Relaxed crystal structures

CaHgSn (P63/mmc), relaxed in r2SCAN:
{"group": "P6_3/mmc", "cell": {"a": 4.804, "c": 8.229}, "sites": [["Ca", "2a", 0, 0, 0], ["Hg", "2c", "1/3", "2/3", 0.25], ["Sn", "2d", "1/3", "2/3", 0.75]]}

LaCdSn (P63/mmc), relaxed in r2SCAN:
{"group": "P6_3/mmc", "cell": {"a": 4.91, "c": 8.05}, "sites": [["La", "2a", 0, 0, 0], ["Cd", "2c", "1/3", "2/3", 0.25], ["Sn", "2d", "1/3", "2/3", 0.75]]}

BaCuSn (P63/mmc), relaxed in r2SCAN:
{"group": "P6_3/mmc", "cell": {"a": 4.518, "c": 10.246}, "sites": [["Ba", "2a", 0, 0, 0], ["Cu", "2c", "1/3", "2/3", 0.25], ["Sn", "2d", "1/3", "2/3", 0.75]]}

BaAuSn (P63/mmc), relaxed in r2SCAN:
{"group": "P6_3/mmc", "cell": {"a": 4.722, "c": 9.976}, "sites": [["Ba", "2a", 0, 0, 0], ["Au", "2c", "1/3", "2/3", 0.25], ["Sn", "2d", "1/3", "2/3", 0.75]]}

LaPtSn (P63/mmc), relaxed in LDA:
{"group": "P6_3/mmc", "cell": {"a": 4.676, "c": 7.32}, "sites": [["La", "2a", 0, 0, 0], ["Pt", "2c", "1/3", "2/3", 0.25], ["Sn", "2d", "1/3", "2/3", 0.75]]}

SrAuSn (P63/mmc), relaxed in r2SCAN:
{"group": "P6_3/mmc", "cell": {"a": 4.712, "c": 8.891}, "sites": [["Sr", "2a", 0, 0, 0], ["Au", "2c", "1/3", "2/3", 0.25], ["Sn", "2d", "1/3", "2/3", 0.75]]}

KCdSn (P63/mmc), relaxed in LDA:
{"group": "P6_3/mmc", "cell": {"a": 5.08, "c": 7.138}, "sites": [["K", "2a", 0, 0, 0], ["Cd", "2c", "1/3", "2/3", 0.25], ["Sn", "2d", "1/3", "2/3", 0.75]]}

BaPtSn (P63/mmc), relaxed in r2SCAN:
{"group": "P6_3/mmc", "cell": {"a": 4.576, "c": 10.012}, "sites": [["Ba", "2a", 0, 0, 0], ["Pt", "2c", "1/3", "2/3", 0.25], ["Sn", "2d", "1/3", "2/3", 0.75]]}

BaRhSn (P63/mmc), relaxed in r2SCAN:
{"group": "P6_3/mmc", "cell": {"a": 4.508, "c": 10.147}, "sites": [["Ba", "2a", 0, 0, 0], ["Rh", "2c", "1/3", "2/3", 0.25], ["Sn", "2d", "1/3", "2/3", 0.75]]}
